Relaxed structures: F-43m SiC(110) on P-421m BaSe3(100)

7 cells of SiC(110) on 3 of BaSe3(100), with [001] along [001]; the film is strained by +1.8% and −2.8% in the plane and +0.9% along its normal. The learned potential PET-MAD placed the film on the substrate, for up to three pairs of terminations. DFT then relaxed up to 6 Å on each side of the interface, with the rest of the substrate held and the rest of the film rigid, and the same atoms of each slab alone.

The interface (21 Ba, 84 C, 63 Se and 84 Si atoms), relaxed in r2SCAN+rVV10:
252
Lattice="4.2286 0 0 0 21.9226 0 0 0 57.6" pbc="T T F"
Se 2.107 2.006 7.085
Se 2.107 9.313 7.085
Se 2.107 16.621 7.085
Se 0.778 3.45 8.384
Se 0.778 10.758 8.384
Se 0.778 18.066 8.384
Ba 0.023 0.088 8.787
Ba 0.023 7.395 8.787
Ba 0.023 14.703 8.787
Se 2.08 4.957 9.78
Se 2.08 12.264 9.78
Se 2.08 19.572 9.78
Se 2.173 1.46 10.866
Se 2.173 8.767 10.866
Se 2.173 16.075 10.866
Ba 0.017 3.712 12.181
Ba 0.017 11.02 12.181
Ba 0.017 18.327 12.181
Se 3.495 0.042 12.263
Se 3.495 7.349 12.263
Se 3.495 14.657 12.263
Se 2.172 5.91 13.607
Se 2.172 13.218 13.607
Se 2.172 20.525 13.607
Se 2.056 2.256 14.466
Se 2.056 9.564 14.466
Se 2.056 16.871 14.466
Ba 0 0 15.863
Se 0.724 3.654 15.863
Ba 0 7.308 15.863
Se 0.724 10.961 15.863
Ba 0 14.615 15.863
Se 0.724 18.269 15.863
Se 2.056 5.051 17.261
Se 2.056 12.359 17.261
Se 2.056 19.666 17.261
Se 2.172 1.397 18.119
Se 2.172 8.705 18.119
Se 2.172 16.012 18.119
Se 3.504 0 19.517
Ba 0 3.654 19.517
Se 3.504 7.308 19.517
Ba 0 10.961 19.517
Se 3.504 14.615 19.517
Ba 0 18.269 19.517
Se 2.172 5.91 20.914
Se 2.172 13.218 20.914
Se 2.172 20.525 20.914
Se 2.056 2.256 21.773
Se 2.056 9.564 21.773
Se 2.056 16.871 21.773
Ba 0 0 23.171
Se 0.724 3.654 23.171
Ba 0 7.308 23.171
Se 0.724 10.961 23.171
Ba 0 14.615 23.171
Se 0.724 18.269 23.171
Se 2.056 5.051 24.568
Se 2.056 12.359 24.568
Se 2.056 19.666 24.568
Se 2.172 1.397 25.427
Se 2.172 8.705 25.427
Se 2.172 16.012 25.427
Se 3.421 7.243 26.845
Ba 4.212 11.002 26.765
Se 3.486 14.591 26.805
Ba 0.019 18.258 26.795
Se 3.49 21.908 26.828
Ba 4.189 3.623 26.887
Se 2.139 20.512 28.233
Se 2.136 13.188 28.26
Se 2.125 5.91 28.374
Se 2.018 9.599 28.767
Se 2.107 16.718 28.984
Se 2.003 2.187 29.193
Se 0.731 11.074 30.11
Ba 4.183 7.814 30.244
Se 0.779 18.227 30.227
Ba 0.02 14.613 30.305
Ba 4.176 0.115 30.447
Se 0.742 3.414 30.786
Se 2.38 19.485 31.589
Se 2.944 5.45 32.117
Se 2.826 11.379 32.217
Si 1.035 3.394 33.328
C 0.109 1.807 33.433
C 0.321 8.148 33.362
C 0.256 14.33 33.383
C 0.103 5.08 33.51
Si 1.262 6.554 33.542
C 0.204 17.492 33.489
Si 1.117 19.083 33.535
C 0.105 20.628 33.494
Si 1.161 9.75 33.57
C 0.065 11.271 33.599
Si 1.194 12.755 33.591
Si 1.029 15.946 33.708
Si 0.938 0.268 33.76
Si 3.275 1.861 34.949
C 2.214 3.446 34.906
Si 3.403 8.133 34.935
C 2.248 0.283 35.045
C 2.3 9.695 35.045
Si 3.371 14.348 34.965
C 2.328 15.915 35.01
Si 3.338 17.514 34.971
C 2.268 19.068 35.026
Si 3.289 20.631 35.018
Si 3.296 4.987 35.056
C 2.318 6.575 35.057
C 2.289 12.802 35.087
Si 3.314 11.251 35.153
Si 1.189 3.41 36.535
Si 1.175 0.293 36.604
C 0.114 1.866 36.555
C 0.161 4.987 36.577
Si 1.221 6.566 36.584
C 0.163 8.123 36.565
Si 1.226 9.665 36.603
C 0.19 11.245 36.635
Si 1.219 12.831 36.623
C 0.162 14.377 36.573
Si 1.22 15.946 36.587
C 0.153 17.504 36.575
Si 1.205 19.071 36.581
C 0.139 20.64 36.588
C 2.265 0.293 38.135
Si 3.318 1.861 38.123
C 2.261 3.422 38.106
Si 3.325 4.981 38.13
C 2.274 6.551 38.135
Si 3.332 8.112 38.126
C 2.284 9.678 38.142
Si 3.332 14.384 38.13
C 2.277 15.943 38.134
Si 3.331 17.514 38.127
C 2.269 19.074 38.134
Si 3.318 20.64 38.133
Si 3.33 11.246 38.157
C 2.286 12.815 38.151
Si 1.211 0.287 39.684
C 0.158 1.853 39.684
Si 1.211 3.419 39.684
C 0.158 4.984 39.684
Si 1.211 6.551 39.684
C 0.158 8.116 39.684
Si 1.211 9.682 39.684
C 0.158 11.248 39.684
Si 1.211 12.814 39.684
C 0.158 14.38 39.684
Si 1.211 15.946 39.684
C 0.158 17.512 39.684
Si 1.211 19.078 39.684
C 0.158 20.643 39.684
C 2.272 0.287 41.235
Si 3.325 1.853 41.236
C 2.272 3.418 41.235
Si 3.325 4.985 41.236
C 2.272 6.55 41.235
Si 3.325 8.116 41.236
C 2.272 9.682 41.235
Si 3.325 11.248 41.236
C 2.272 12.814 41.235
Si 3.325 14.38 41.236
C 2.272 15.946 41.235
Si 3.325 17.512 41.236
C 2.272 19.078 41.235
Si 3.325 20.644 41.236
Si 1.211 0.287 42.787
C 0.158 1.853 42.786
Si 1.211 3.419 42.787
C 0.158 4.984 42.786
Si 1.211 6.551 42.787
C 0.158 8.116 42.786
Si 1.211 9.682 42.787
C 0.158 11.248 42.786
Si 1.211 12.814 42.787
C 0.158 14.38 42.786
Si 1.211 15.946 42.787
C 0.158 17.512 42.786
Si 1.211 19.078 42.787
C 0.158 20.643 42.786
C 2.272 0.287 44.338
Si 3.325 1.853 44.338
C 2.272 3.418 44.338
Si 3.325 4.985 44.338
C 2.272 6.55 44.338
Si 3.325 8.116 44.338
C 2.272 9.682 44.338
Si 3.325 11.248 44.338
C 2.272 12.814 44.338
Si 3.325 14.38 44.338
C 2.272 15.946 44.338
Si 3.325 17.512 44.338
C 2.272 19.078 44.338
Si 3.325 20.644 44.338
Si 1.214 0.287 45.887
C 0.162 1.854 45.883
Si 1.214 3.419 45.887
C 0.162 4.985 45.883
Si 1.214 6.551 45.887
C 0.162 8.117 45.883
Si 1.214 9.683 45.887
C 0.162 11.249 45.883
Si 1.214 12.815 45.887
C 0.162 14.381 45.883
Si 1.214 15.947 45.887
C 0.162 17.513 45.883
Si 1.214 19.078 45.887
C 0.162 20.645 45.883
C 2.269 0.286 47.441
Si 3.323 1.852 47.414
C 2.269 3.418 47.441
Si 3.323 4.984 47.414
C 2.269 6.549 47.441
Si 3.323 8.115 47.414
C 2.269 9.681 47.441
Si 3.323 11.247 47.414
C 2.269 12.813 47.441
Si 3.323 14.379 47.414
C 2.269 15.945 47.441
Si 3.323 17.511 47.414
C 2.269 19.077 47.441
Si 3.323 20.643 47.414
Si 1.214 0.287 49.028
C 0.183 1.854 48.992
Si 1.214 3.419 49.028
C 0.183 4.985 48.992
Si 1.214 6.551 49.028
C 0.183 8.117 48.992
Si 1.214 9.682 49.028
C 0.183 11.249 48.992
Si 1.214 12.814 49.028
C 0.183 14.381 48.992
Si 1.214 15.946 49.028
C 0.183 17.513 48.992
Si 1.214 19.078 49.028
C 0.183 20.645 48.992
Si 3.104 1.853 50.293
Si 3.104 4.985 50.293
Si 3.104 8.117 50.293
Si 3.104 11.249 50.293
Si 3.104 14.38 50.293
Si 3.104 17.512 50.293
Si 3.104 20.644 50.293
C 2.311 0.286 50.525
C 2.311 3.417 50.525
C 2.311 6.549 50.525
C 2.311 9.681 50.525
C 2.311 12.813 50.525
C 2.311 15.945 50.525
C 2.311 19.076 50.525

The strained slab of F-43m SiC(110) alone (84 C and 84 Si atoms), relaxed in r2SCAN+rVV10:
168
Lattice="4.2286 0 0 0 21.9226 0 0 0 30.24" pbc="T T F"
C 0.182 1.835 6.586
C 0.181 4.967 6.586
C 0.181 8.099 6.586
C 0.181 11.23 6.586
C 0.182 14.362 6.586
C 0.181 17.494 6.586
C 0.181 20.626 6.586
Si 1.001 0.269 6.816
Si 1.001 3.401 6.816
Si 1.001 6.533 6.816
Si 1.001 9.665 6.816
Si 1.002 12.796 6.816
Si 1.001 15.928 6.816
Si 1.001 19.06 6.816
C 2.293 0.269 8.131
Si 3.325 1.835 8.09
C 2.292 3.401 8.131
Si 3.325 4.967 8.091
C 2.292 6.533 8.131
Si 3.325 8.098 8.091
C 2.292 9.664 8.131
Si 3.325 11.23 8.091
C 2.293 12.796 8.131
Si 3.326 14.362 8.091
C 2.292 15.928 8.131
Si 3.325 17.494 8.091
C 2.292 19.06 8.131
Si 3.325 20.626 8.091
Si 1.203 0.27 9.706
C 0.147 1.835 9.689
Si 1.204 3.401 9.707
C 0.148 4.967 9.689
Si 1.203 6.533 9.707
C 0.148 8.099 9.689
Si 1.203 9.665 9.707
C 0.147 11.23 9.689
Si 1.203 12.796 9.706
C 0.148 14.362 9.689
Si 1.203 15.928 9.707
C 0.148 17.494 9.689
Si 1.203 19.06 9.707
C 0.148 20.626 9.689
C 2.274 0.269 11.245
Si 3.327 1.835 11.24
C 2.274 3.401 11.246
Si 3.327 4.967 11.24
C 2.274 6.533 11.246
Si 3.327 8.098 11.24
C 2.274 9.664 11.246
Si 3.327 11.23 11.24
C 2.273 12.796 11.245
Si 3.327 14.362 11.24
C 2.274 15.928 11.246
Si 3.327 17.494 11.24
C 2.274 19.06 11.246
Si 3.327 20.626 11.24
Si 1.209 0.269 12.794
C 0.156 1.835 12.794
Si 1.209 3.401 12.794
C 0.156 4.967 12.794
Si 1.209 6.533 12.794
C 0.156 8.099 12.794
Si 1.209 9.665 12.794
C 0.156 11.23 12.794
Si 1.209 12.796 12.794
C 0.156 14.362 12.794
Si 1.209 15.928 12.794
C 0.156 17.494 12.794
Si 1.209 19.06 12.794
C 0.156 20.626 12.794
C 2.271 0.269 14.345
Si 3.323 1.835 14.346
C 2.271 3.401 14.345
Si 3.323 4.967 14.346
C 2.271 6.533 14.345
Si 3.323 8.099 14.346
C 2.271 9.665 14.345
Si 3.323 11.231 14.346
C 2.271 12.796 14.345
Si 3.323 14.362 14.346
C 2.271 15.928 14.345
Si 3.323 17.494 14.346
C 2.271 19.06 14.345
Si 3.323 20.626 14.346
Si 1.209 0.269 15.897
C 0.156 1.835 15.896
Si 1.209 3.401 15.897
C 0.156 4.967 15.896
Si 1.209 6.533 15.897
C 0.156 8.099 15.896
Si 1.209 9.665 15.897
C 0.156 11.23 15.896
Si 1.209 12.796 15.897
C 0.156 14.362 15.896
Si 1.209 15.928 15.897
C 0.156 17.494 15.896
Si 1.209 19.06 15.897
C 0.156 20.626 15.896
C 2.271 0.269 17.448
Si 3.323 1.835 17.448
C 2.271 3.401 17.448
Si 3.323 4.967 17.448
C 2.271 6.533 17.448
Si 3.323 8.099 17.448
C 2.271 9.665 17.448
Si 3.323 11.231 17.448
C 2.271 12.796 17.448
Si 3.323 14.362 17.448
C 2.271 15.928 17.448
Si 3.323 17.494 17.448
C 2.271 19.06 17.448
Si 3.323 20.626 17.448
Si 1.212 0.27 18.997
C 0.16 1.836 18.993
Si 1.212 3.402 18.997
C 0.16 4.968 18.993
Si 1.212 6.534 18.997
C 0.16 8.1 18.993
Si 1.212 9.665 18.997
C 0.16 11.231 18.993
Si 1.212 12.797 18.997
C 0.16 14.363 18.993
Si 1.212 15.929 18.997
C 0.16 17.495 18.993
Si 1.212 19.061 18.997
C 0.16 20.627 18.993
Si 3.321 1.834 20.524
Si 3.321 4.966 20.524
Si 3.321 8.098 20.524
Si 3.321 11.23 20.524
Si 3.321 14.361 20.524
Si 3.321 17.493 20.524
Si 3.321 20.625 20.524
C 2.267 0.268 20.551
C 2.267 3.4 20.551
C 2.267 6.532 20.551
C 2.267 9.664 20.551
C 2.267 12.795 20.551
C 2.267 15.927 20.551
C 2.267 19.059 20.551
Si 1.212 0.269 22.138
C 0.181 1.836 22.102
Si 1.212 3.401 22.138
C 0.181 4.968 22.102
Si 1.212 6.533 22.138
C 0.181 8.1 22.102
Si 1.212 9.665 22.138
C 0.181 11.231 22.102
Si 1.212 12.797 22.138
C 0.181 14.363 22.102
Si 1.212 15.928 22.138
C 0.181 17.495 22.102
Si 1.212 19.06 22.138
C 0.181 20.627 22.102
Si 3.102 1.835 23.403
Si 3.102 4.967 23.403
Si 3.102 8.099 23.403
Si 3.102 11.231 23.403
Si 3.102 14.363 23.403
Si 3.102 17.494 23.403
Si 3.102 20.626 23.403
C 2.309 0.268 23.635
C 2.309 3.4 23.635
C 2.309 6.532 23.635
C 2.309 9.664 23.635
C 2.309 12.795 23.635
C 2.309 15.927 23.635
C 2.309 19.059 23.635
